Relaxed structures from a DFT study of Cl at the coincidence interface of Ir(111) with TiN(001)

They can include metastable forms and reference structures, such as a clean host or a free molecule. Learned potentials proposed many of the starting structures, and made any amorphous part.

A periodic cell (ClIr95N44Ti44), relaxed in r2SCAN with the first 38 atoms held:
184
Lattice="-2.7187 9.4178 0 -10.8748 0 0 0.2571 1.3973 22.3014" pbc="T T T"
N -5.937 3.401 18.472
N -7.629 5.966 18.516
N -6.96 10.257 18.512
N -11.836 6.86 18.606
N -2.69 9.404 18.612
N -8.371 1.734 18.723
N -9.361 8.602 18.7
Ti -6.284 1.342 18.767
Ti -10.405 1.964 18.813
N -1.811 2.458 18.809
Ti -3.92 2.897 18.772
Ti -7.946 3.894 18.773
N -10.057 4.355 18.791
Ti -1.383 4.905 18.84
N -3.48 5.051 18.765
Ti -5.589 5.459 18.767
Ti -9.641 6.406 18.839
Ti -3.129 7.415 18.84
N -5.197 7.61 18.753
Ti -7.311 8.134 18.844
Ti -11.398 8.884 18.81
Ti -4.929 9.83 18.854
Ir -3.888 4.589 20.838
Ir -7.953 2.192 20.867
Ir -2.466 2.212 20.887
Ir -9.377 4.56 20.905
Ir -5.247 6.966 20.889
Ir -9.305 9.245 20.907
Ir -5.199 2.216 21.119
Ir -6.604 4.586 21.119
Ir -7.972 6.931 21.127
Ir -6.56 9.273 21.144
Ir -10.712 6.916 21.18
Ir -2.5 6.92 21.243
Ir -12.048 9.262 21.243
Ir -3.856 9.263 21.194
Ir -10.679 2.202 21.27
Ir -1.155 4.558 21.277
Ir -8.278 2.342 0.941
Ir -9.628 9.403 0.93
Ir -5.519 2.374 0.978
Ir -2.822 2.351 1.036
Ir -9.628 4.701 1.032
Ir -6.88 4.717 0.993
Ir -4.187 4.721 1.004
Ir -8.262 7.064 1.008
Ir -5.525 7.085 1.038
Ir -6.881 9.453 1.005
Ir -10.95 2.364 1.127
Ir -1.434 4.702 1.14
Ir -10.963 7.082 1.094
Ir -2.793 7.052 1.133
Ir -12.319 9.437 1.112
Ir -4.168 9.42 1.089
Ir -6.901 1.568 3.19
Ir -4.198 1.573 3.227
Ir -8.245 3.917 3.207
Ir -5.55 3.921 3.209
Ir -6.901 6.279 3.206
Ir -8.264 8.645 3.205
Ir -5.555 8.632 3.246
Ir -9.586 1.579 3.299
Ir -1.459 1.565 3.264
Ir -10.942 3.927 3.31
Ir -2.834 3.914 3.254
Ir -12.31 6.275 3.301
Ir -9.594 6.278 3.268
Ir -4.198 6.268 3.252
Ir -10.955 8.642 3.277
Ir -2.803 8.634 3.281
Ir -5.567 0.779 5.436
Ir -2.824 0.781 5.429
Ir -4.194 3.137 5.436
Ir -5.563 5.486 5.446
Ir -2.803 5.488 5.436
Ir -6.924 7.833 5.436
Ir -4.179 7.838 5.43
Ir -8.244 0.785 5.528
Ir -0.086 0.79 5.475
Ir -9.595 3.141 5.532
Ir -6.919 3.135 5.465
Ir -1.452 3.14 5.461
Ir -10.949 5.5 5.53
Ir -8.269 5.477 5.477
Ir -9.619 7.845 5.501
Ir -12.312 7.855 5.501
Ir -5.549 2.351 7.599
Ir -2.85 2.357 7.632
Ir -4.18 4.723 7.59
Ir -1.46 4.706 7.648
Ir -5.56 7.037 7.621
Ir -2.826 7.056 7.621
Ir -6.922 9.421 7.579
Ir -4.196 9.402 7.61
Ir -10.984 2.349 7.664
Ir -6.897 4.696 7.681
Ir -8.27 7.039 7.677
Ir -12.337 9.412 7.705
Ir -9.579 4.703 7.834
Ir -10.964 7.071 7.808
Ir -9.622 9.411 7.768
Ir -8.204 2.366 7.851
Ir -4.215 1.448 9.789
Ir -6.92 6.293 9.844
Ir -4.2 6.335 9.819
Ir -5.615 8.611 9.8
Ir -9.695 1.5 9.904
Ir -1.475 1.547 9.854
Ir -11.068 3.867 9.879
Ir -2.783 3.95 9.866
Ir -1.57 6.25 9.862
Ir -8.265 8.575 9.9
Ir -2.928 8.612 9.859
Ir -6.955 1.407 10.16
Cl -5.115 3.593 10.248
Ir -8.346 3.853 10.249
Ir -11.116 8.572 10.2
Ir -9.687 6.232 10.259
Ti -5.121 7.578 12.108
Ti -1.723 2.689 12.155
Ti -3.374 5.166 12.196
N -6.329 1.311 12.317
Ti -8.472 1.759 12.282
Ti -10.187 4.264 12.305
Ti -7.624 5.979 12.271
Ti -11.887 6.869 12.296
Ti -9.371 8.615 12.257
N -11.468 8.97 12.341
Ti -2.78 9.551 12.266
Ti -6.78 10.126 12.285
N -8.024 3.864 12.362
N -9.732 6.413 12.379
Ti -5.897 3.4 12.486
N -5.517 5.504 12.517
N -7.218 8.09 12.516
N -4.793 9.824 12.535
N -10.549 2.207 12.574
N -3.77 2.996 12.591
N -1.35 4.729 12.607
N -3.066 7.24 12.576
Ti -6.305 1.255 14.446
N -7.644 5.979 14.445
N -9.379 8.56 14.436
N -6.901 10.255 14.441
N -8.404 1.714 14.461
Ti -10.529 2.124 14.547
Ti -3.737 2.941 14.491
N -5.915 3.404 14.462
Ti -8.072 3.868 14.478
N -10.127 4.297 14.528
Ti -5.513 5.577 14.49
Ti -9.748 6.433 14.459
N -11.847 6.854 14.477
Ti -3.075 7.311 14.502
N -5.161 7.681 14.538
Ti -7.267 8.108 14.458
Ti -11.493 8.971 14.48
N -2.702 9.42 14.471
Ti -4.792 9.822 14.508
N -1.719 2.554 14.595
Ti -1.337 4.756 14.56
N -3.436 5.131 14.573
Ti -5.924 3.399 16.522
N -6.307 1.27 16.58
Ti -8.385 1.694 16.586
N -3.808 2.983 16.643
N -8.036 3.843 16.588
N -5.536 5.554 16.626
Ti -7.662 6.037 16.581
N -9.74 6.431 16.608
Ti -11.822 6.88 16.616
N -7.275 8.116 16.631
Ti -9.369 8.592 16.571
N -11.464 8.993 16.614
Ti -2.724 9.407 16.625
Ti -6.91 10.202 16.579
N -10.503 2.148 16.701
Ti -1.72 2.564 16.75
Ti -10.126 4.261 16.685
N -1.341 4.687 16.725
Ti -3.44 5.134 16.685
N -3.088 7.261 16.683
Ti -5.181 7.669 16.664
N -4.817 9.813 16.674

A periodic cell (ClIr95N44Ti44), relaxed in r2SCAN with the first 38 atoms held:
184
Lattice="-2.7187 9.4178 0 -10.8748 0 0 0.2571 1.3973 22.3014" pbc="T T T"
N -5.937 3.401 18.472
N -7.629 5.966 18.516
N -6.96 10.257 18.512
N -11.836 6.86 18.606
N -2.69 9.404 18.612
N -8.371 1.734 18.723
N -9.361 8.602 18.7
Ti -6.284 1.342 18.767
Ti -10.405 1.964 18.813
N -1.811 2.458 18.809
Ti -3.92 2.897 18.772
Ti -7.946 3.894 18.773
N -10.057 4.355 18.791
Ti -1.383 4.905 18.84
N -3.48 5.051 18.765
Ti -5.589 5.459 18.767
Ti -9.641 6.406 18.839
Ti -3.129 7.415 18.84
N -5.197 7.61 18.753
Ti -7.311 8.134 18.844
Ti -11.398 8.884 18.81
Ti -4.929 9.83 18.854
Ir -3.888 4.589 20.838
Ir -7.953 2.192 20.867
Ir -2.466 2.212 20.887
Ir -9.377 4.56 20.905
Ir -5.247 6.966 20.889
Ir -9.305 9.245 20.907
Ir -5.199 2.216 21.119
Ir -6.604 4.586 21.119
Ir -7.972 6.931 21.127
Ir -6.56 9.273 21.144
Ir -10.712 6.916 21.18
Ir -2.5 6.92 21.243
Ir -12.048 9.262 21.243
Ir -3.856 9.263 21.194
Ir -10.679 2.202 21.27
Ir -1.155 4.558 21.277
Ir -8.28 2.345 0.946
Ir -9.634 9.41 0.926
Ir -5.525 2.375 0.982
Ir -2.825 2.353 1.036
Ir -9.63 4.704 1.034
Ir -6.881 4.719 0.993
Ir -4.19 4.724 1.007
Ir -8.266 7.066 1.009
Ir -5.526 7.09 1.039
Ir -6.885 9.458 1.008
Ir -10.955 2.366 1.133
Ir -1.439 4.704 1.142
Ir -10.972 7.089 1.092
Ir -2.797 7.056 1.133
Ir -12.32 9.442 1.117
Ir -4.17 9.423 1.093
Ir -6.905 1.58 3.213
Ir -4.203 1.576 3.233
Ir -8.253 3.927 3.209
Ir -5.553 3.928 3.208
Ir -6.91 6.288 3.208
Ir -8.268 8.644 3.194
Ir -5.564 8.639 3.246
Ir -9.593 1.585 3.299
Ir -1.465 1.574 3.269
Ir -10.947 3.934 3.317
Ir -2.842 3.92 3.259
Ir -12.311 6.279 3.299
Ir -9.605 6.288 3.256
Ir -4.203 6.275 3.253
Ir -10.956 8.643 3.292
Ir -2.811 8.635 3.285
Ir -2.836 0.787 5.432
Ir -4.202 3.141 5.446
Ir -5.568 5.5 5.434
Ir -2.818 5.495 5.444
Ir -4.179 7.848 5.425
Ir -8.254 0.789 5.529
Ir -5.574 0.787 5.455
Ir -0.087 0.796 5.479
Ir -9.602 3.148 5.535
Ir -6.921 3.131 5.453
Ir -1.461 3.149 5.464
Ir -10.964 5.508 5.54
Ir -8.28 5.494 5.483
Ir -12.323 7.859 5.51
Ir -9.631 7.851 5.495
Ir -6.938 7.859 5.451
Ir -5.571 2.361 7.643
Ir -2.843 2.351 7.618
Ir -6.914 4.695 7.603
Ir -4.223 4.73 7.622
Ir -5.564 7.096 7.588
Ir -2.843 7.057 7.633
Ir -6.933 9.414 7.635
Ir -4.197 9.412 7.605
Ir -10.99 2.366 7.663
Ir -1.482 4.708 7.659
Ir -8.272 7.064 7.686
Ir -12.344 9.415 7.714
Ir -8.248 2.361 7.837
Ir -10.969 7.065 7.838
Ir -9.627 9.406 7.771
Ir -9.57 4.738 7.857
Ir -4.22 1.559 9.816
Ir -5.552 3.852 9.829
Ir -2.837 3.903 9.848
Ir -5.575 8.703 9.817
Ir -9.714 1.487 9.896
Ir -1.5 1.56 9.856
Ir -11.083 3.873 9.869
Ir -1.621 6.24 9.881
Ir -4.216 6.306 9.853
Ir -8.283 8.626 9.896
Ir -2.939 8.619 9.858
Ir -6.892 1.504 10.186
Cl -6.613 5.952 10.199
Ir -11.092 8.61 10.203
Ir -8.416 3.758 10.301
Ir -9.777 6.238 10.278
Ti -3.401 5.149 12.128
Ti -1.713 2.678 12.163
Ti -5.035 7.643 12.19
Ti -6.79 10.084 12.23
N -6.312 1.287 12.328
Ti -8.475 1.751 12.289
Ti -5.805 3.31 12.327
Ti -10.183 4.268 12.308
Ti -11.901 6.861 12.311
Ti -9.374 8.563 12.269
N -11.46 8.961 12.344
Ti -2.746 9.547 12.26
N -8.023 3.866 12.373
Ti -7.604 6.02 12.425
N -9.725 6.408 12.383
N -7.221 8.035 12.431
N -3.798 3.012 12.547
N -4.773 9.824 12.543
N -10.54 2.209 12.573
N -1.359 4.717 12.607
N -5.461 5.551 12.594
N -3.041 7.246 12.587
Ti -6.3 1.26 14.444
N -5.906 3.399 14.437
N -9.371 8.552 14.434
N -6.889 10.245 14.425
N -8.397 1.71 14.454
Ti -3.751 2.928 14.482
Ti -8.049 3.849 14.45
N -10.121 4.293 14.534
Ti -5.466 5.502 14.489
N -7.638 5.969 14.452
Ti -9.761 6.426 14.468
N -11.843 6.848 14.483
Ti -3.062 7.324 14.523
N -5.151 7.691 14.533
Ti -7.251 8.125 14.464
Ti -11.479 8.974 14.485
N -2.693 9.421 14.476
Ti -4.789 9.841 14.497
Ti -10.521 2.122 14.551
N -1.72 2.554 14.581
Ti -1.352 4.738 14.557
N -3.425 5.114 14.598
Ti -5.921 3.375 16.537
N -6.299 1.272 16.573
Ti -8.385 1.698 16.583
N -3.811 2.977 16.634
N -8.03 3.831 16.582
N -5.529 5.554 16.636
Ti -7.647 6.032 16.56
N -9.737 6.428 16.61
Ti -11.814 6.878 16.616
N -7.272 8.113 16.621
Ti -9.362 8.592 16.567
N -11.459 8.991 16.615
Ti -2.72 9.41 16.627
Ti -6.906 10.195 16.573
N -10.5 2.149 16.703
Ti -1.718 2.56 16.748
Ti -10.125 4.252 16.69
N -1.338 4.683 16.725
Ti -3.439 5.134 16.698
N -3.083 7.259 16.686
Ti -5.179 7.672 16.651
N -4.814 9.813 16.672

A periodic cell (ClIr95N44Ti44), relaxed in r2SCAN with the first 38 atoms held:
184
Lattice="-2.7187 9.4178 0 -10.8748 0 0 0.2571 1.3973 22.3014" pbc="T T T"
N -5.937 3.401 18.472
N -7.629 5.966 18.516
N -6.96 10.257 18.512
N -11.836 6.86 18.606
N -2.69 9.404 18.612
N -8.371 1.734 18.723
N -9.361 8.602 18.7
Ti -6.284 1.342 18.767
Ti -10.405 1.964 18.813
N -1.811 2.458 18.809
Ti -3.92 2.897 18.772
Ti -7.946 3.894 18.773
N -10.057 4.355 18.791
Ti -1.383 4.905 18.84
N -3.48 5.051 18.765
Ti -5.589 5.459 18.767
Ti -9.641 6.406 18.839
Ti -3.129 7.415 18.84
N -5.197 7.61 18.753
Ti -7.311 8.134 18.844
Ti -11.398 8.884 18.81
Ti -4.929 9.83 18.854
Ir -3.888 4.589 20.838
Ir -7.953 2.192 20.867
Ir -2.466 2.212 20.887
Ir -9.377 4.56 20.905
Ir -5.247 6.966 20.889
Ir -9.305 9.245 20.907
Ir -5.199 2.216 21.119
Ir -6.604 4.586 21.119
Ir -7.972 6.931 21.127
Ir -6.56 9.273 21.144
Ir -10.712 6.916 21.18
Ir -2.5 6.92 21.243
Ir -12.048 9.262 21.243
Ir -3.856 9.263 21.194
Ir -10.679 2.202 21.27
Ir -1.155 4.558 21.277
Ir -8.277 2.34 0.938
Ir -9.627 9.401 0.926
Ir -2.822 2.348 1.032
Ir -5.521 2.371 0.98
Ir -9.621 4.696 1.036
Ir -6.878 4.714 0.993
Ir -4.187 4.717 1.002
Ir -8.258 7.057 1.009
Ir -5.524 7.082 1.035
Ir -6.878 9.452 1.003
Ir -10.948 2.363 1.125
Ir -1.433 4.699 1.139
Ir -10.964 7.079 1.089
Ir -2.793 7.05 1.128
Ir -12.315 9.435 1.104
Ir -4.167 9.418 1.087
Ir -6.895 1.561 3.19
Ir -4.197 1.566 3.229
Ir -8.236 3.91 3.219
Ir -5.542 3.912 3.203
Ir -6.899 6.282 3.214
Ir -4.192 6.263 3.249
Ir -8.259 8.635 3.19
Ir -5.551 8.63 3.241
Ir -9.585 1.574 3.287
Ir -1.456 1.561 3.257
Ir -10.944 3.922 3.311
Ir -2.833 3.909 3.252
Ir -12.305 6.275 3.294
Ir -9.597 6.276 3.254
Ir -10.951 8.638 3.272
Ir -2.8 8.628 3.276
Ir -2.823 0.776 5.425
Ir -4.191 3.124 5.448
Ir -1.441 3.136 5.449
Ir -5.553 5.461 5.427
Ir -2.807 5.48 5.438
Ir -6.921 7.832 5.425
Ir -4.172 7.834 5.425
Ir -8.24 0.779 5.512
Ir -5.565 0.786 5.454
Ir -0.082 0.783 5.471
Ir -9.581 3.138 5.51
Ir -6.907 3.118 5.462
Ir -10.945 5.498 5.519
Ir -8.259 5.471 5.473
Ir -12.314 7.849 5.496
Ir -9.615 7.841 5.493
Ir -10.958 2.358 7.639
Ir -2.811 2.35 7.601
Ir -4.182 4.674 7.622
Ir -1.454 4.703 7.636
Ir -5.547 7.047 7.565
Ir -2.824 7.051 7.625
Ir -6.926 9.412 7.583
Ir -4.208 9.408 7.622
Ir -5.526 2.343 7.691
Ir -6.904 4.679 7.658
Ir -8.262 7.029 7.653
Ir -12.337 9.405 7.698
Ir -8.214 2.341 7.812
Ir -9.579 4.707 7.811
Ir -10.963 7.069 7.793
Ir -9.6 9.414 7.764
Ir -5.623 8.481 9.749
Ir -1.388 1.609 9.846
Ir -5.522 3.936 9.838
Ir -2.799 3.973 9.826
Ir -6.896 6.229 9.849
Ir -4.22 6.264 9.815
Ir -8.337 8.49 9.847
Ir -9.663 1.507 9.893
Ir -11.035 3.884 9.86
Ir -1.56 6.238 9.864
Ir -2.904 8.61 9.861
Ir -6.88 1.49 10.11
Ir -8.271 3.849 10.25
Ir -11.081 8.588 10.195
Cl -3.675 1.193 10.308
Ir -9.699 6.209 10.26
Ti -3.441 5.148 12.105
Ti -5.129 7.611 12.142
Ti -1.71 2.704 12.205
Ti -2.806 9.565 12.249
N -6.273 1.296 12.284
Ti -8.459 1.735 12.265
Ti -5.872 3.354 12.272
Ti -10.178 4.274 12.278
Ti -7.632 6.037 12.285
Ti -11.915 6.876 12.295
Ti -9.359 8.616 12.268
N -11.47 8.973 12.339
N -8.035 3.863 12.365
N -9.738 6.421 12.381
N -7.237 8.117 12.526
N -10.544 2.216 12.569
N -3.813 2.99 12.556
N -1.365 4.727 12.6
N -5.511 5.576 12.554
N -3.084 7.232 12.573
N -4.804 9.823 12.579
Ti -6.843 10.179 12.557
N -8.403 1.717 14.448
N -5.921 3.422 14.434
Ti -8.056 3.884 14.448
N -7.647 5.976 14.445
N -9.386 8.564 14.446
Ti -6.331 1.279 14.469
Ti -10.511 2.135 14.54
Ti -3.758 3.043 14.5
N -10.125 4.301 14.525
Ti -5.528 5.527 14.471
Ti -9.76 6.436 14.464
N -11.854 6.857 14.472
Ti -3.087 7.3 14.503
Ti -7.259 8.072 14.502
Ti -11.502 8.97 14.47
N -2.701 9.42 14.474
Ti -4.776 9.834 14.532
N -6.9 10.265 14.513
N -1.724 2.576 14.585
Ti -1.335 4.746 14.55
N -3.443 5.124 14.586
N -5.168 7.692 14.56
Ti -5.932 3.387 16.54
N -6.313 1.283 16.589
Ti -8.384 1.701 16.579
N -3.816 2.99 16.637
N -8.035 3.839 16.578
N -5.537 5.558 16.635
Ti -7.667 6.034 16.578
N -9.742 6.429 16.609
Ti -11.819 6.877 16.615
N -7.281 8.116 16.646
Ti -9.371 8.598 16.572
N -11.466 8.993 16.608
Ti -2.726 9.409 16.628
Ti -6.92 10.219 16.56
N -10.503 2.153 16.701
Ti -1.717 2.57 16.746
Ti -10.131 4.26 16.69
N -1.342 4.691 16.725
Ti -3.443 5.144 16.7
N -3.09 7.262 16.684
Ti -5.182 7.669 16.67
N -4.81 9.816 16.686

A periodic cell (ClIr95N44Ti44), relaxed in r2SCAN with the first 38 atoms held:
184
Lattice="-2.7187 9.4178 0 -10.8748 0 0 0.2571 1.3973 22.3014" pbc="T T T"
N -5.937 3.401 18.472
N -7.629 5.966 18.516
N -6.96 10.257 18.512
N -11.836 6.86 18.606
N -2.69 9.404 18.612
N -8.371 1.734 18.723
N -9.361 8.602 18.7
Ti -6.284 1.342 18.767
Ti -10.405 1.964 18.813
N -1.811 2.458 18.809
Ti -3.92 2.897 18.772
Ti -7.946 3.894 18.773
N -10.057 4.355 18.791
Ti -1.383 4.905 18.84
N -3.48 5.051 18.765
Ti -5.589 5.459 18.767
Ti -9.641 6.406 18.839
Ti -3.129 7.415 18.84
N -5.197 7.61 18.753
Ti -7.311 8.134 18.844
Ti -11.398 8.884 18.81
Ti -4.929 9.83 18.854
Ir -3.888 4.589 20.838
Ir -7.953 2.192 20.867
Ir -2.466 2.212 20.887
Ir -9.377 4.56 20.905
Ir -5.247 6.966 20.889
Ir -9.305 9.245 20.907
Ir -5.199 2.216 21.119
Ir -6.604 4.586 21.119
Ir -7.972 6.931 21.127
Ir -6.56 9.273 21.144
Ir -10.712 6.916 21.18
Ir -2.5 6.92 21.243
Ir -12.048 9.262 21.243
Ir -3.856 9.263 21.194
Ir -10.679 2.202 21.27
Ir -1.155 4.558 21.277
Ir -8.264 2.358 0.947
Ir -9.613 9.418 0.936
Ir -5.507 2.388 0.979
Ir -2.812 2.363 1.04
Ir -9.613 4.718 1.04
Ir -6.864 4.731 0.991
Ir -4.177 4.735 1.007
Ir -8.245 7.076 1.013
Ir -5.514 7.103 1.043
Ir -6.871 9.466 1.011
Ir -10.935 2.379 1.123
Ir -1.424 4.713 1.138
Ir -10.949 7.095 1.086
Ir -2.784 7.064 1.131
Ir -4.159 9.433 1.092
Ir -12.303 9.453 1.104
Ir -6.879 1.592 3.205
Ir -4.182 1.593 3.231
Ir -8.226 3.941 3.22
Ir -5.53 3.94 3.213
Ir -6.883 6.297 3.216
Ir -8.253 8.655 3.215
Ir -9.566 1.598 3.289
Ir -1.44 1.596 3.268
Ir -2.817 3.938 3.255
Ir -10.921 3.952 3.307
Ir -12.287 6.297 3.296
Ir -9.582 6.304 3.262
Ir -4.178 6.288 3.254
Ir -10.939 8.663 3.271
Ir -5.535 8.65 3.253
Ir -2.783 8.652 3.273
Ir -2.814 0.807 5.423
Ir -4.176 3.164 5.447
Ir -2.784 5.514 5.442
Ir -4.168 7.864 5.423
Ir -10.934 0.808 5.461
Ir -8.219 0.81 5.517
Ir -5.547 0.821 5.465
Ir -9.569 3.169 5.514
Ir -6.891 3.163 5.481
Ir -1.431 3.162 5.452
Ir -10.929 5.531 5.536
Ir -8.244 5.513 5.498
Ir -5.542 5.515 5.453
Ir -12.29 7.877 5.502
Ir -9.591 7.875 5.501
Ir -6.915 7.882 5.453
Ir -10.947 2.378 7.631
Ir -2.795 2.378 7.611
Ir -1.423 4.729 7.645
Ir -4.135 4.753 7.626
Ir -5.534 7.107 7.602
Ir -2.808 7.092 7.61
Ir -4.171 9.436 7.591
Ir -6.9 9.468 7.62
Ir -5.525 2.399 7.68
Ir -6.885 4.724 7.698
Ir -8.255 7.082 7.719
Ir -12.306 9.427 7.7
Ir -8.203 2.383 7.8
Ir -9.576 4.762 7.823
Ir -10.963 7.096 7.806
Ir -9.609 9.437 7.793
Ir -4.123 1.593 9.829
Ir -1.414 1.577 9.833
Ir -5.46 3.955 9.85
Ir -4.267 6.389 9.819
Ir -5.561 8.66 9.815
Ir -2.869 8.722 9.821
Ir -9.629 1.56 9.896
Ir -2.732 3.839 9.85
Ir -10.921 3.854 9.86
Ir -6.849 6.32 9.863
Ir -8.228 8.657 9.905
Ir -10.997 8.704 10.136
Ir -6.79 1.581 10.193
Ir -8.21 3.929 10.24
Ir -9.606 6.285 10.218
Cl -2.057 6.014 10.37
Ti -1.728 2.642 12.167
Ti -3.478 5.095 12.216
Ti -5.141 7.585 12.16
Ti -6.817 10.095 12.241
N -6.331 1.281 12.317
Ti -8.467 1.708 12.276
Ti -5.865 3.342 12.282
Ti -10.191 4.258 12.275
Ti -7.614 5.976 12.301
N -9.756 6.391 12.348
Ti -9.374 8.516 12.257
N -11.47 8.927 12.316
Ti -2.788 9.523 12.268
N -8.053 3.837 12.369
Ti -11.917 6.854 12.437
N -7.237 8.051 12.519
N -4.805 9.827 12.546
N -10.554 2.178 12.569
N -3.821 2.995 12.562
N -1.35 4.671 12.627
N -5.528 5.524 12.562
N -3.097 7.262 12.594
Ti -6.307 1.258 14.435
N -8.407 1.696 14.449
N -5.929 3.394 14.433
N -7.653 5.959 14.447
N -9.386 8.544 14.436
N -6.912 10.241 14.433
Ti -10.521 2.114 14.541
Ti -3.777 2.934 14.478
Ti -8.061 3.839 14.458
N -10.128 4.277 14.533
Ti -5.531 5.507 14.49
Ti -9.747 6.402 14.469
N -11.857 6.843 14.472
Ti -3.107 7.328 14.517
N -5.174 7.679 14.547
Ti -7.27 8.112 14.469
Ti -11.487 8.98 14.477
N -2.711 9.41 14.476
Ti -4.81 9.838 14.503
N -1.733 2.545 14.586
Ti -1.348 4.687 14.56
N -3.454 5.103 14.564
Ti -5.925 3.378 16.541
N -6.308 1.267 16.569
Ti -8.39 1.691 16.582
N -3.82 2.973 16.636
N -8.037 3.831 16.581
N -5.539 5.546 16.633
Ti -7.667 6.023 16.575
N -9.742 6.421 16.61
Ti -11.824 6.869 16.597
N -7.281 8.11 16.633
Ti -9.374 8.579 16.57
N -11.467 8.986 16.614
Ti -2.727 9.409 16.627
Ti -6.918 10.2 16.581
N -10.507 2.142 16.703
Ti -1.724 2.553 16.75
Ti -10.131 4.248 16.69
N -1.345 4.679 16.724
Ti -3.449 5.126 16.684
N -3.095 7.252 16.682
Ti -5.188 7.665 16.662
N -4.822 9.809 16.675

A periodic cell (ClIr95N44Ti44), relaxed in r2SCAN with the first 38 atoms held:
184
Lattice="-2.7187 9.4178 0 -10.8748 0 0 0.2571 1.3973 22.3014" pbc="T T T"
N -5.937 3.401 18.472
N -7.629 5.966 18.516
N -6.96 10.257 18.512
N -11.836 6.86 18.606
N -2.69 9.404 18.612
N -8.371 1.734 18.723
N -9.361 8.602 18.7
Ti -6.284 1.342 18.767
Ti -10.405 1.964 18.813
N -1.811 2.458 18.809
Ti -3.92 2.897 18.772
Ti -7.946 3.894 18.773
N -10.057 4.355 18.791
Ti -1.383 4.905 18.84
N -3.48 5.051 18.765
Ti -5.589 5.459 18.767
Ti -9.641 6.406 18.839
Ti -3.129 7.415 18.84
N -5.197 7.61 18.753
Ti -7.311 8.134 18.844
Ti -11.398 8.884 18.81
Ti -4.929 9.83 18.854
Ir -3.888 4.589 20.838
Ir -7.953 2.192 20.867
Ir -2.466 2.212 20.887
Ir -9.377 4.56 20.905
Ir -5.247 6.966 20.889
Ir -9.305 9.245 20.907
Ir -5.199 2.216 21.119
Ir -6.604 4.586 21.119
Ir -7.972 6.931 21.127
Ir -6.56 9.273 21.144
Ir -10.712 6.916 21.18
Ir -2.5 6.92 21.243
Ir -12.048 9.262 21.243
Ir -3.856 9.263 21.194
Ir -10.679 2.202 21.27
Ir -1.155 4.558 21.277
Ir -8.26 2.362 0.943
Ir -9.611 9.425 0.938
Ir -5.506 2.393 0.976
Ir -2.811 2.374 1.035
Ir -9.611 4.723 1.034
Ir -6.862 4.735 0.988
Ir -4.175 4.741 1.002
Ir -8.245 7.079 1.006
Ir -5.511 7.107 1.038
Ir -6.864 9.474 1.001
Ir -10.932 2.387 1.116
Ir -1.422 4.72 1.133
Ir -10.947 7.101 1.08
Ir -2.782 7.071 1.129
Ir -4.157 9.437 1.085
Ir -12.3 9.457 1.098
Ir -6.878 1.596 3.212
Ir -4.171 1.6 3.227
Ir -8.222 3.953 3.209
Ir -5.527 3.951 3.197
Ir -6.881 6.308 3.207
Ir -4.178 6.3 3.248
Ir -8.238 8.664 3.197
Ir -5.535 8.662 3.242
Ir -9.566 1.607 3.277
Ir -1.437 1.597 3.251
Ir -10.918 3.958 3.296
Ir -2.814 3.954 3.259
Ir -12.284 6.309 3.287
Ir -9.578 6.316 3.26
Ir -10.931 8.669 3.261
Ir -2.781 8.659 3.272
Ir -2.815 0.825 5.41
Ir -4.185 3.182 5.429
Ir -1.429 3.181 5.439
Ir -5.538 5.528 5.441
Ir -2.785 5.533 5.436
Ir -4.15 7.872 5.427
Ir -10.934 0.825 5.452
Ir -8.203 0.828 5.484
Ir -5.544 0.829 5.453
Ir -9.567 3.183 5.497
Ir -6.884 3.18 5.462
Ir -10.928 5.541 5.514
Ir -8.238 5.525 5.489
Ir -12.293 7.888 5.491
Ir -9.589 7.884 5.5
Ir -6.899 7.885 5.451
Ir -10.947 2.38 7.632
Ir -2.802 2.403 7.583
Ir -1.432 4.748 7.629
Ir -4.15 4.757 7.6
Ir -5.499 7.126 7.617
Ir -4.173 9.449 7.57
Ir -12.296 9.472 7.639
Ir -6.886 9.484 7.598
Ir -5.526 2.403 7.672
Ir -6.877 4.74 7.682
Ir -8.233 7.083 7.701
Ir -2.794 7.119 7.667
Ir -8.197 2.403 7.757
Ir -9.561 4.76 7.796
Ir -10.953 7.122 7.794
Ir -9.594 9.451 7.761
Ir -9.513 1.628 9.834
Ir -4.139 1.579 9.812
Ir -1.523 1.655 9.761
Ir -5.46 3.979 9.848
Ir -2.776 3.961 9.823
Ir -4.18 6.276 9.814
Ir -5.582 8.629 9.82
Ir -10.999 3.932 9.87
Ir -12.355 6.266 9.863
Ir -6.832 6.311 9.859
Ir -8.197 8.668 9.898
Ir -10.902 8.649 10.073
Ir -6.796 1.59 10.205
Ir -8.215 3.93 10.231
Ir -9.613 6.283 10.238
Cl -2.902 9.242 10.32
Ti -3.428 5.124 12.105
Ti -5.168 7.555 12.148
Ti -1.72 2.646 12.15
N -6.34 1.275 12.318
Ti -8.483 1.656 12.3
Ti -5.855 3.341 12.268
Ti -10.187 4.229 12.284
Ti -7.632 5.966 12.28
Ti -11.897 6.867 12.29
Ti -9.366 8.528 12.263
N -11.51 8.949 12.331
Ti -6.784 10.082 12.261
N -8.052 3.833 12.364
N -9.754 6.386 12.37
N -3.801 2.997 12.546
N -7.237 8.041 12.525
N -10.564 2.133 12.576
N -1.373 4.683 12.596
N -5.521 5.513 12.556
N -3.094 7.276 12.566
Ti -2.787 9.424 12.623
N -4.798 9.784 12.56
Ti -6.296 1.265 14.428
N -5.924 3.388 14.427
Ti -8.054 3.828 14.45
N -7.655 5.95 14.445
N -9.386 8.536 14.436
N -6.916 10.243 14.435
N -8.408 1.69 14.466
Ti -3.77 2.954 14.465
N -10.135 4.271 14.52
Ti -1.355 4.722 14.537
Ti -5.535 5.511 14.476
Ti -9.759 6.382 14.472
N -11.858 6.827 14.48
Ti -3.099 7.217 14.539
Ti -7.282 8.094 14.473
Ti -11.46 8.944 14.513
Ti -4.839 9.828 14.541
Ti -10.532 2.162 14.566
N -1.735 2.541 14.595
N -3.447 5.109 14.581
N -5.178 7.656 14.564
N -2.717 9.393 14.581
Ti -5.931 3.382 16.541
N -6.308 1.267 16.566
Ti -8.387 1.683 16.583
N -3.82 2.972 16.637
N -8.035 3.831 16.581
N -5.542 5.538 16.634
Ti -7.665 6.014 16.579
N -9.743 6.417 16.611
Ti -11.817 6.865 16.617
N -7.282 8.105 16.636
Ti -9.373 8.575 16.57
N -11.46 8.979 16.637
Ti -2.727 9.397 16.608
Ti -6.913 10.204 16.578
N -10.507 2.145 16.713
Ti -10.129 4.251 16.688
N -1.347 4.677 16.726
Ti -3.449 5.113 16.699
N -3.095 7.242 16.688
Ti -5.196 7.657 16.665
N -4.829 9.804 16.688
Ti -1.727 2.559 16.753
